Relaxed structures from a DFT study of Sn at the Σ5 (210)[001] symmetric tilt grain boundary in fcc Ir

They can include metastable forms and reference structures, such as a clean host or a free molecule. Learned potentials proposed many of the starting structures, and made any amorphous part.

A bicrystal and its third vector (Ir149Sn), relaxed in r2SCAN:
150
Lattice="9.6125 4.2988 0.0016 0 8.5976 0.0031 0 0.0097 26.6473" pbc="T T T"
Ir 0 0.475 1.172
Ir 1.923 4.774 1.172
Ir 5.766 4.773 1.173
Ir 3.845 9.071 1.177
Ir 7.69 9.072 1.173
Ir 0 3.013 1.838
Ir 3.845 3.012 1.839
Ir 1.922 7.311 1.838
Ir 5.767 7.311 1.84
Ir 7.69 11.61 1.839
Ir 1.923 1.292 2.75
Ir -0.001 5.59 2.748
Ir 7.69 5.59 2.75
Ir 5.767 9.89 2.749
Ir 3.845 5.591 2.753
Ir 1.922 3.854 3.64
Ir 5.767 3.854 3.637
Ir 3.845 8.151 3.643
Ir 7.69 8.152 3.642
Ir 9.611 12.451 3.642
Ir 3.845 2.15 4.448
Ir 1.921 6.452 4.449
Ir 5.768 6.452 4.45
Ir -0.001 2.154 4.451
Ir 7.69 10.751 4.453
Ir -0.001 4.727 5.325
Ir 3.844 4.727 5.331
Ir 7.689 4.727 5.326
Ir 1.921 9.027 5.331
Ir 5.767 9.027 5.328
Ir 1.92 3.014 6.224
Ir 5.769 3.014 6.22
Ir -0.001 7.312 6.224
Ir 3.845 7.313 6.233
Ir 7.69 7.312 6.225
Ir 0.001 1.309 7.006
Ir 1.92 5.608 7.003
Ir 5.768 5.608 7.005
Ir 3.844 9.908 7.014
Ir 7.689 9.907 7.007
Ir -0.001 3.89 7.917
Ir 3.845 3.898 7.896
Ir 7.69 3.89 7.915
Ir 1.924 8.186 7.914
Ir 5.766 8.186 7.915
Ir 1.924 2.17 8.778
Ir 0.003 6.463 8.773
Ir 3.845 6.465 8.789
Ir 7.686 6.463 8.775
Ir 5.765 10.768 8.779
Ir 1.924 4.765 9.596
Ir 5.766 4.765 9.597
Ir 9.604 4.757 9.588
Ir 3.845 9.07 9.619
Ir 7.697 9.056 9.588
Ir 3.844 3.056 10.485
Ir 1.917 7.32 10.497
Ir 5.771 7.32 10.499
Ir 9.607 7.315 10.487
Ir 7.694 11.614 10.487
Ir 1.889 1.29 11.348
Ir 5.8 9.888 11.349
Ir 3.844 5.578 11.393
Ir 7.705 5.607 11.392
Ir 9.596 9.906 11.392
Ir 1.882 3.869 12.084
Ir 5.805 3.869 12.081
Ir 3.844 8.11 12.082
Ir 7.694 8.141 12.085
Ir 9.608 12.439 12.085
Ir 0.003 2.102 13.291
Sn 3.844 2.077 13.293
Ir 1.912 6.407 13.293
Ir 5.778 6.408 13.294
Ir 7.688 10.7 13.296
Ir 1.886 3.865 14.503
Ir 5.807 3.865 14.499
Ir 3.846 8.106 14.505
Ir 7.695 8.138 14.502
Ir 9.61 12.437 14.502
Ir 1.891 1.288 15.238
Ir 3.847 5.575 15.193
Ir 7.706 5.605 15.193
Ir 5.8 9.884 15.238
Ir 9.598 9.903 15.193
Ir 3.846 3.052 16.103
Ir 1.919 7.317 16.087
Ir 5.773 7.317 16.088
Ir 9.608 7.312 16.099
Ir 7.695 11.61 16.099
Ir 1.925 4.761 16.988
Ir 5.767 4.761 16.989
Ir 9.605 4.754 16.999
Ir 3.845 9.066 16.974
Ir 7.699 9.053 16.999
Ir 1.925 2.167 17.808
Ir 0.004 6.46 17.809
Ir 3.846 6.462 17.798
Ir 7.687 6.46 17.811
Ir 5.766 10.764 17.808
Ir 0.001 3.887 18.667
Ir 3.846 3.895 18.692
Ir 7.692 3.888 18.665
Ir 1.925 8.184 18.67
Ir 5.767 8.184 18.672
Ir 0.001 1.306 19.578
Ir 1.921 5.605 19.581
Ir 5.769 5.604 19.582
Ir 3.845 9.904 19.58
Ir 7.689 9.904 19.58
Ir 1.921 3.01 20.362
Ir 5.77 3.01 20.359
Ir 0 7.308 20.358
Ir 3.846 7.309 20.353
Ir 7.692 7.308 20.36
Ir 0 4.725 21.259
Ir 3.844 4.724 21.256
Ir 7.689 4.724 21.261
Ir 1.922 9.024 21.262
Ir 5.767 9.024 21.259
Ir 3.846 2.147 22.139
Ir 0 2.15 22.133
Ir 1.922 6.448 22.136
Ir 5.769 6.448 22.137
Ir 7.69 10.747 22.135
Ir 1.923 3.85 22.945
Ir 5.768 3.85 22.942
Ir -0.001 8.149 22.942
Ir 3.845 8.147 22.942
Ir 7.691 8.148 22.943
Ir 1.922 1.291 23.836
Ir -0.001 5.589 23.835
Ir 3.845 5.59 23.834
Ir 7.69 5.589 23.837
Ir 5.767 9.888 23.836
Ir 0 3.013 24.747
Ir 3.845 3.013 24.749
Ir 1.922 7.311 24.746
Ir 5.767 7.311 24.748
Ir 7.69 11.611 24.748
Ir 0 0.469 25.413
Ir 1.923 4.768 25.413
Ir 5.766 4.768 25.415
Ir 3.845 9.066 25.417
Ir 7.689 9.067 25.415
Ir 1.923 2.222 26.622
Ir 0.002 6.519 26.62
Ir 3.845 6.527 26.623
Ir 7.688 6.519 26.622
Ir 5.766 10.82 26.622

A bicrystal and its third vector (Ir59Sn), relaxed in r2SCAN:
60
Lattice="5.7675 4.2988 -0.0013 -1.9225 4.2988 -0.0007 -0.0021 -0.0053 26.7472" pbc="T T T"
Ir 0 0.463 1.174
Ir 1.926 4.759 1.172
Ir -0.001 3.004 1.844
Ir 3.847 3.002 1.841
Ir 0 5.581 2.751
Ir 3.847 5.578 2.756
Ir 1.922 3.841 3.642
Ir 3.847 8.139 3.642
Ir -0.001 2.14 4.454
Ir 1.923 6.438 4.451
Ir 0.002 4.715 5.33
Ir 3.844 4.712 5.333
Ir 1.919 3.002 6.225
Ir 3.849 7.3 6.225
Ir 0.002 1.298 7.011
Ir 1.919 5.595 7.011
Ir -0.003 3.877 7.927
Ir 3.846 3.881 7.903
Ir 1.93 2.158 8.773
Ir 3.838 6.448 8.776
Ir -0.011 0.437 9.593
Ir 1.925 4.75 9.622
Ir -0.001 3.001 10.5
Ir 3.841 3.027 10.495
Ir -0.028 5.56 11.327
Ir 3.881 5.57 11.363
Ir 1.889 3.815 12.118
Ir 3.875 8.146 12.126
Ir -0.005 2.097 13.347
Sn 1.937 6.362 13.343
Ir 1.886 3.815 14.57
Ir 3.872 8.146 14.561
Ir 3.878 5.57 15.325
Ir -0.031 5.56 15.359
Ir -0.003 3.001 16.191
Ir 3.838 3.027 16.194
Ir -0.014 0.437 17.097
Ir 1.922 4.75 17.064
Ir 1.927 2.158 17.915
Ir 3.835 6.448 17.912
Ir -0.007 3.877 18.764
Ir 3.844 3.881 18.785
Ir -0.001 1.298 19.679
Ir 1.916 5.595 19.675
Ir 1.916 3.003 20.464
Ir 3.846 7.301 20.464
Ir -0.002 4.715 21.356
Ir 3.841 4.712 21.354
Ir -0.004 2.14 22.236
Ir 1.92 6.438 22.235
Ir 1.919 3.841 23.047
Ir 3.844 8.14 23.047
Ir -0.003 5.58 23.936
Ir 3.844 5.578 23.932
Ir -0.004 3.002 24.847
Ir 3.843 3.001 24.847
Ir -0.003 0.464 25.516
Ir 1.923 4.76 25.514
Ir 1.924 2.194 26.715
Ir 3.841 6.504 26.715

A bicrystal and its third vector (Ir29Sn), relaxed in r2SCAN:
30
Lattice="3.845 0 0 1.9225 4.2988 0.0047 0.0002 0.0288 26.9385" pbc="T T T"
Ir 3.845 0.506 1.174
Ir 3.845 3.034 1.845
Ir 1.923 1.316 2.755
Ir 1.923 3.883 3.636
Ir 3.845 2.177 4.455
Ir 1.923 0.452 5.338
Ir 1.923 3.044 6.215
Ir 3.845 1.338 7.012
Ir 3.845 3.919 7.918
Ir 1.923 2.195 8.763
Ir 3.845 0.475 9.614
Ir 3.845 3.051 10.51
Ir 1.922 1.286 11.307
Ir 1.923 3.877 12.171
Sn 3.844 2.1 13.44
Ir 1.92 3.873 14.707
Ir 1.921 1.282 15.572
Ir 3.843 3.046 16.369
Ir 3.843 0.47 17.264
Ir 1.92 2.189 18.115
Ir 3.843 3.914 18.961
Ir 3.843 1.331 19.867
Ir 1.92 3.036 20.659
Ir 1.92 0.446 21.542
Ir 3.843 2.17 22.426
Ir 1.92 3.874 23.237
Ir 1.92 1.314 24.121
Ir 3.843 3.038 25.036
Ir 3.843 0.491 25.708
Ir 1.922 2.269 26.923
